Relaxed crystal structures

ZnTiO3 (R3c), relaxed in r2SCAN+rVV10:
{"group": "R3c", "cell": {"a": 5.073, "c": 13.689}, "sites": [["Zn", "6a", 0, 0, 0], ["Ti", "6a", 0, 0, 0.2206], ["O", "18b", 0.0431, 0.3439, 0.2836]]}

CuCdCl3 (R-3c), relaxed in r2SCAN+rVV10:
{"group": "R-3c", "cell": {"a": 6.54, "c": 17.924}, "sites": [["Cu", "6a", 0, 0, 0.25], ["Cd", "6b", 0, 0, 0], ["Cl", "18e", 0.3398, 0, 0.25]]}

CuTaO3 (R-3c), relaxed in r2SCAN+rVV10:
{"group": "R-3c", "cell": {"a": 5.182, "c": 14.084}, "sites": [["Cu", "6a", 0, 0, 0.25], ["Ta", "6b", 0, 0, 0], ["O", "18e", 0.3837, 0, 0.25]]}

LiCdBr3 (R3c), relaxed in r2SCAN+rVV10:
{"group": "R3c", "cell": {"a": 6.832, "c": 18.761}, "sites": [["Li", "6a", 0, 0, 0.3], ["Cd", "6a", 0, 0, -0.0077], ["Br", "18b", 0.012, 0.3576, 0.0597]]}

NaCdBr3 (R3c), relaxed in r2SCAN+rVV10:
{"group": "R3c", "cell": {"a": 7.155, "c": 19.049}, "sites": [["Na", "6a", 0, 0, 0.3], ["Cd", "6a", 0, 0, -0.0019], ["Br", "18b", 0.0376, 0.3461, 0.071]]}

K3SeBr (R3c), relaxed in r2SCAN+rVV10:
{"group": "R3c", "cell": {"a": 8.223, "c": 21.195}, "sites": [["Br", "6a", 0, 0, 0.295], ["Se", "6a", 0, 0, 0.0089], ["K", "18b", 0.0511, 0.3708, 0.0723]]}

CuZnCl3 (R-3c), relaxed in r2SCAN+rVV10:
{"group": "R-3c", "cell": {"a": 6.246, "c": 16.954}, "sites": [["Cu", "6a", 0, 0, 0.25], ["Zn", "6b", 0, 0, 0], ["Cl", "18e", 0.3568, 0, 0.25]]}

CuMgCl3 (R-3c), relaxed in r2SCAN:
{"group": "R-3c", "cell": {"a": 6.337, "c": 17.495}, "sites": [["Cu", "6a", 0, 0, 0.25], ["Mg", "6b", 0, 0, 0], ["Cl", "18e", 0.3539, 0, 0.25]]}

YScS3 (R3c), relaxed in r2SCAN+rVV10:
{"group": "R3c", "cell": {"a": 6.667, "c": 17.81}, "sites": [["Y", "6a", 0, 0, 0.297], ["Sc", "6a", 0, 0, -0.0026], ["S", "18b", 0.0457, 0.3494, 0.0701]]}

LuScS3 (R3c), relaxed in r2SCAN+rVV10:
{"group": "R3c", "cell": {"a": 6.567, "c": 17.79}, "sites": [["Lu", "6a", 0, 0, 0.297], ["Sc", "6a", 0, 0, -0.0068], ["S", "18b", 0.0355, 0.352, 0.065]]}
